Relaxed structures: ScZr8

The outermost plane of Zr on both faces of a (10-10) film of ScZr8 was replaced by Ti, Hf or Ta. The film has 9 atoms in its cell. They relaxed, at the in-plane lattice that an earlier step gave it.

A (10-10) film of ScZr8, about 7 Å thick ({11-20} on the underlying hexagonal axes), relaxed in PBEsol:
9
Lattice="8.594 0 0 0 3.1202 0 0 0 17.9941" pbc="T T F"
Zr 0 0 6.626
Zr 2.854 1.56 6.557
Zr 5.74 1.56 6.557
Sc 4.297 0 8.997
Zr 1.417 1.56 8.997
Zr 7.176 1.56 8.997
Zr 0 0 11.369
Zr 2.854 1.56 11.437
Zr 5.74 1.56 11.437

A (10-10) film of ScZr8, about 7 Å thick ({11-20} on the underlying hexagonal axes), with Ti for the outermost Zr, spin-polarized, relaxed in PBEsol:
9
Lattice="8.594 0 0 0 3.1202 0 0 0 17.8803" pbc="T T F"
Ti 2.871 1.56 6.628
Ti 5.723 1.56 6.628
Ti 0 0 6.904
Sc 4.297 0 8.94
Zr 1.481 1.56 8.94
Zr 7.113 1.56 8.94
Ti 0 0 10.976
Ti 2.871 1.56 11.252
Ti 5.723 1.56 11.252

A (10-10) film of ScZr8, about 7 Å thick ({11-20} on the underlying hexagonal axes), with Hf for the outermost Zr, relaxed in PBEsol:
9
Lattice="8.594 0 0 0 3.1202 0 0 0 17.8803" pbc="T T F"
Hf 2.789 1.56 6.485
Hf 5.805 1.56 6.485
Hf 0 0 6.608
Sc 4.297 0 8.94
Zr 1.432 1.56 8.94
Zr 7.162 1.56 8.94
Hf 0 0 11.273
Hf 2.789 1.56 11.395
Hf 5.805 1.56 11.395

A (10-10) film of ScZr8, about 7 Å thick ({11-20} on the underlying hexagonal axes), with Ta for the outermost Zr, relaxed in PBEsol:
9
Lattice="8.594 0 0 0 3.1202 0 0 0 17.8803" pbc="T T F"
Ta 2.906 1.56 6.626
Ta 5.688 1.56 6.626
Ta 0 0 6.738
Sc 4.297 0 8.94
Zr 1.423 1.56 8.94
Zr 7.171 1.56 8.94
Ta 0 0 11.143
Ta 2.906 1.56 11.254
Ta 5.688 1.56 11.254
